Relaxed surfaces of SbNaCaO4 (Pbcn)

Miller indices refer to the conventional cell with roughly a = 5.7 Å, b = 12.2 Å, c = 5.4 Å. A slab's termination, or an adsorbate's site, needn't be the most stable one. Unless it was free, the lattice is the bulk crystal's, which may come from another functional.

A (110) slab (8 Ca, 8 Na, 32 O and 8 Sb atoms), relaxed in r2SCAN:
56
Lattice="5.4064 0 0 0 13.4442 0 0 0 24.2804" pbc="T T F"
Na 3.728 0.062 7.658
O 4.648 4.387 7.675
Na 4.382 6.784 7.658
O 3.461 11.109 7.675
O 2.29 2.72 8.272
O 0.413 9.442 8.272
Ca 1.337 4.849 8.401
Ca 1.366 11.571 8.401
O 4.97 1.547 8.797
O 3.14 8.269 8.797
Sb 3.998 3.347 9.171
Sb 4.111 10.069 9.171
O 2.093 0.071 9.259
O 0.61 6.793 9.259
Sb 1.31 1.771 9.802
Sb 1.393 8.493 9.802
O 3.127 4.946 9.892
O 4.982 11.668 9.892
O 0.356 3.581 10.158
O 2.347 10.303 10.158
Ca 4.004 0.075 10.738
O 3.049 2.305 10.699
Ca 4.106 6.797 10.738
O 5.061 9.027 10.699
O 0.545 1.063 11.441
O 2.159 7.785 11.441
Na 1.451 4.951 11.577
Na 1.253 11.673 11.577
Na 3.956 2.646 12.703
Na 4.154 9.368 12.703
O 4.862 6.534 12.84
O 3.248 13.256 12.84
Ca 1.301 0.799 13.542
Ca 1.403 7.522 13.542
O 2.357 5.292 13.581
O 0.346 12.014 13.581
O 5.05 4.015 14.122
O 3.059 10.737 14.122
O 2.279 2.651 14.389
O 0.424 9.373 14.389
Sb 4.097 5.826 14.478
Sb 4.013 12.548 14.478
O 4.796 0.803 15.021
O 3.313 7.525 15.021
Sb 1.408 4.249 15.109
Sb 1.295 10.971 15.109
O 0.437 6.049 15.483
O 2.267 12.772 15.483
Ca 4.069 2.748 15.879
Ca 4.04 9.47 15.879
O 3.116 4.877 16.008
O 4.994 11.599 16.008
Na 1.025 0.812 16.622
O 0.758 3.209 16.606
Na 1.679 7.535 16.622
O 1.945 9.931 16.606

A (021) slab (12 Ca, 12 Na, 48 O and 12 Sb atoms), relaxed in r2SCAN with the first 36 atoms held:
84
Lattice="5.8346 0 0 0 16.2364 0 0 0 27.0249" pbc="T T F"
O 1.887 0.157 11.337
O 1.031 8.275 11.337
Na 0 2.894 11.449
Na 2.917 11.012 11.449
Na 2.917 7.059 11.543
Na 0 15.177 11.543
O 3.948 1.678 11.655
O 4.804 9.796 11.655
Ca 2.917 3.843 12.296
Ca 0 11.961 12.296
O 1.179 5.25 12.498
O 1.739 13.368 12.498
O 4.804 6.991 12.775
O 3.948 15.109 12.775
Sb 2.917 0.634 13.054
Sb 0 8.752 13.054
O 1.739 2.149 13.354
O 1.179 10.267 13.354
O 4.656 4.203 13.671
O 4.096 12.321 13.671
Sb 0 5.719 13.97
Sb 2.917 13.837 13.97
O 1.031 7.479 14.25
O 1.887 15.598 14.25
O 4.096 1.102 14.526
O 4.656 9.22 14.526
Ca 0 2.509 14.729
Ca 2.917 10.628 14.729
O 1.031 4.674 15.37
O 1.887 12.793 15.37
Na 2.917 7.412 15.482
Na 0 15.53 15.482
Na 2.917 3.458 15.576
Na 0 11.577 15.576
O 4.804 6.196 15.688
O 3.948 14.314 15.688
O 3.755 5.092 7.578
O 4.997 13.21 7.578
Ca 2.945 7.231 8.244
Ca 5.807 15.349 8.244
Na 0.367 2.574 8.304
Na 2.55 10.692 8.304
O 1.559 0.671 8.584
O 1.358 8.789 8.584
O 4.024 2.403 8.749
O 4.728 10.521 8.749
Sb 3.238 4.221 9.156
Sb 5.514 12.339 9.156
O 2.038 5.7 9.602
O 4.623 7.768 9.608
O 0.88 13.818 9.602
O 4.128 15.887 9.608
Sb 2.92 1.14 9.874
Sb 5.832 9.259 9.874
O 1.926 2.992 10.093
O 0.991 11.11 10.093
O 4.417 4.525 10.612
O 4.335 12.643 10.612
Ca 0.114 6.148 10.664
Ca 2.803 14.266 10.664
Ca 3.032 0.205 16.361
O 1.5 1.828 16.412
Ca 5.72 8.323 16.361
O 1.417 9.946 16.412
O 4.844 3.36 16.932
O 3.908 11.478 16.932
Sb 0.002 5.212 17.15
Sb 2.915 13.33 17.15
O 4.955 0.652 17.423
O 1.211 6.702 17.417
O 3.797 8.771 17.423
O 1.706 14.82 17.417
Sb 0.321 2.132 17.868
Sb 2.596 10.25 17.868
O 1.106 3.949 18.276
O 1.811 12.068 18.276
O 4.476 5.682 18.441
O 4.276 13.8 18.441
Na 3.285 3.779 18.721
Na 5.467 11.897 18.721
Ca 2.89 7.239 18.781
Ca 0.027 15.358 18.781
O 0.838 1.26 19.447
O 2.079 9.379 19.447

A (100) slab (8 Ca, 8 Na, 32 O and 8 Sb atoms), relaxed in r2SCAN with the first 20 atoms held:
56
Lattice="5.4064 0 0 0 12.1121 0 0 0 26.1291" pbc="T T F"
Na 1.352 1.443 11.606
Ca 4.055 3.341 11.606
Sb 1.352 5.23 11.606
Sb 4.055 6.882 11.606
Ca 1.352 8.771 11.606
Na 4.055 10.669 11.606
O 5.019 5.383 12.636
O 2.315 6.73 12.636
O 2.138 3.9 12.784
O 4.841 8.212 12.784
O 4.841 2.156 13.345
O 2.138 9.956 13.345
O 2.315 0.673 13.493
O 5.019 11.439 13.493
Sb 4.055 0.826 14.523
Ca 1.352 2.715 14.523
Na 4.055 4.613 14.523
Na 1.352 7.499 14.523
Ca 4.055 9.397 14.523
Sb 1.352 11.286 14.523
O 2.186 0.617 7.775
O 4.57 2.398 7.816
O 1.867 9.714 7.816
O 4.889 11.495 7.775
Ca 1.234 2.504 8.666
Ca 3.937 9.608 8.666
Sb 3.914 0.853 8.779
Sb 1.211 11.259 8.779
Na 4.164 4.318 8.893
Na 1.461 7.794 8.893
O 0.257 0.707 9.82
O 2.96 11.405 9.82
O 3.057 2.101 10.044
O 0.353 10.011 10.044
O 0.562 3.942 10.36
O 3.265 8.17 10.36
O 3.093 5.381 10.556
O 0.389 6.731 10.556
O 0.389 0.675 15.573
O 3.093 11.437 15.573
O 3.265 2.114 15.769
O 0.562 9.998 15.769
O 0.353 3.955 16.085
O 3.057 8.157 16.085
O 2.96 5.349 16.309
O 0.257 6.763 16.309
Na 1.461 1.738 17.236
Na 4.164 10.374 17.236
Sb 1.211 5.203 17.35
Sb 3.914 6.909 17.35
Ca 3.937 3.552 17.464
Ca 1.234 8.561 17.464
O 1.867 3.658 18.313
O 4.57 8.454 18.313
O 4.889 5.439 18.355
O 2.186 6.673 18.355

A (001) slab (8 Ca, 8 Na, 32 O and 8 Sb atoms), relaxed in r2SCAN with the first 24 atoms held:
56
Lattice="5.8346 0 0 0 12.1121 0 0 0 25.0572" pbc="T T F"
O 1.739 3.9 10.391
O 1.179 9.956 10.391
Na 2.917 1.443 11.177
Ca 0 2.715 11.177
Sb 2.917 5.23 11.177
Na 0 7.499 11.177
Ca 2.917 8.771 11.177
Sb 0 11.286 11.177
O 4.096 3.9 11.963
O 4.656 9.956 11.963
O 4.804 0.673 12.141
O 3.948 6.73 12.141
O 1.887 5.383 12.916
O 1.031 11.439 12.916
O 1.179 2.156 13.094
O 1.739 8.212 13.094
Sb 0 0.826 13.88
Ca 2.917 3.341 13.88
Na 0 4.613 13.88
Sb 2.917 6.882 13.88
Ca 0 9.397 13.88
Na 2.917 10.669 13.88
O 4.656 2.156 14.666
O 4.096 8.212 14.666
O 2.244 5.524 7.484
O 0.673 11.58 7.484
O 1.003 2.386 7.883
O 1.915 8.442 7.883
Ca 2.859 3.453 8.355
Ca 0.058 9.509 8.355
Sb 0.029 0.894 8.539
Sb 2.888 6.95 8.539
Na 0.263 4.847 8.622
Na 2.654 10.903 8.622
O 4.438 2.037 9.177
O 4.314 8.093 9.177
O 4.011 5.375 9.499
O 4.741 11.431 9.499
O 1.02 0.693 10.256
O 1.897 6.75 10.256
O 3.937 5.363 14.801
O 4.815 11.419 14.801
O 1.094 0.681 15.558
O 1.823 6.737 15.558
O 1.521 4.019 15.88
O 1.396 10.075 15.88
Na 3.181 1.209 16.435
Na 5.571 7.265 16.435
Sb 2.946 5.162 16.518
Sb 5.806 11.218 16.518
Ca 5.777 2.603 16.702
Ca 2.975 8.659 16.702
O 3.92 3.67 17.175
O 4.832 9.726 17.175
O 5.161 0.532 17.573
O 3.591 6.588 17.573
